Relaxed structures: Y(0001) on YOF(0001) (rhombohedral oxyfluoride structure)

The metal film is strained to fit the substrate, and the learned potential PET-MAD placed it. DFT then relaxed the substrate's upper half and the film's two nearest planes, with the rest of the film rigid.

The substrate's slab alone (28 F, 28 O and 28 Y atoms), relaxed in r2SCAN+rVV10:
84
Lattice="-1.893 9.8363 0 -7.572 -6.5575 0 0 0 33.1255" pbc="T T F"
F -5.68 -3.28 5.5
F -7.573 -0.001 5.5
F -3.787 -0.001 5.5
F -0.001 -0.001 5.5
F -5.68 3.277 5.5
F -1.894 3.277 5.5
F -3.787 6.556 5.5
Y -7.572 -2.187 6.562
Y -3.787 -2.187 6.562
Y -5.679 1.092 6.562
Y -1.893 1.092 6.562
Y -7.572 4.37 6.562
Y -3.787 4.37 6.562
Y -1.893 7.649 6.562
O -7.573 -4.373 7.127
O -5.68 -1.094 7.127
O -1.894 -1.094 7.127
O -7.573 2.185 7.127
O -3.787 2.185 7.127
O -5.68 5.463 7.127
O -1.894 5.463 7.127
O -7.572 -2.187 8.813
O -3.786 -2.187 8.813
O -5.679 1.092 8.813
O -1.893 1.092 8.813
O -7.572 4.371 8.813
O -3.786 4.371 8.813
O -1.893 7.65 8.813
Y -7.572 -4.372 9.375
Y -5.679 -1.094 9.375
Y -1.893 -1.094 9.375
Y -7.572 2.185 9.375
Y -3.786 2.185 9.375
Y -5.679 5.464 9.375
Y -1.893 5.464 9.375
F -5.679 -3.279 10.426
F -7.572 0 10.426
F -3.786 0 10.426
F 0 0 10.426
F -5.679 3.279 10.426
F -1.893 3.279 10.426
F -3.786 6.557 10.426
F -7.572 -4.372 11.783
F -5.679 -1.093 11.783
F -1.893 -1.093 11.783
F -7.572 2.186 11.783
F -3.786 2.186 11.783
F -5.679 5.465 11.783
F -1.893 5.465 11.783
Y -5.679 -3.28 12.832
Y -7.572 -0.001 12.832
Y -3.786 -0.001 12.832
Y 0 -0.001 12.832
Y -5.679 3.278 12.832
Y -1.893 3.278 12.832
Y -3.786 6.557 12.832
O -7.572 -2.187 13.394
O -3.787 -2.187 13.394
O -5.68 1.092 13.394
O -1.893 1.092 13.394
O -7.572 4.371 13.394
O -3.787 4.371 13.394
O -1.893 7.65 13.394
O -5.68 -3.28 15.077
O -7.573 -0.001 15.077
O -3.787 -0.001 15.077
O -0.001 -0.001 15.077
O -5.68 3.278 15.077
O -1.894 3.278 15.077
O -3.787 6.556 15.077
Y -7.573 -2.187 15.642
Y -3.787 -2.187 15.642
Y -5.68 1.092 15.642
Y -1.894 1.092 15.642
Y -7.573 4.371 15.642
Y -3.787 4.371 15.642
Y -1.894 7.649 15.642
F -7.573 -4.373 16.704
F -5.68 -1.094 16.704
F -1.894 -1.094 16.704
F -7.573 2.185 16.704
F -3.787 2.185 16.704
F -5.68 5.464 16.704
F -1.894 5.464 16.704

The strained film alone (28 Y atoms), relaxed in r2SCAN+rVV10:
28
Lattice="-1.893 9.8363 0 -7.572 -6.5575 0 0 0 33.1255" pbc="T T F"
Y -7.298 -2.825 19.103
Y -3.783 -1.419 19.103
Y -0.267 -0.014 19.103
Y -6.757 0.922 19.103
Y -3.242 2.328 19.103
Y -6.216 4.67 19.103
Y -2.701 6.075 19.103
Y -6.487 -4.848 21.788
Y -5.946 -1.101 21.788
Y -2.43 0.304 21.788
Y -8.921 1.241 21.788
Y -5.405 2.646 21.788
Y -1.89 4.051 21.788
Y -4.864 6.393 21.788
Y -7.298 -2.814 24.617
Y -3.783 -1.409 24.617
Y -0.267 -0.004 24.617
Y -6.757 0.933 24.617
Y -3.242 2.338 24.617
Y -6.217 4.68 24.617
Y -2.701 6.085 24.617
Y -6.487 -4.844 27.459
Y -5.946 -1.097 27.459
Y -2.431 0.308 27.459
Y -8.921 1.245 27.459
Y -5.405 2.65 27.459
Y -1.89 4.056 27.459
Y -4.864 6.398 27.459
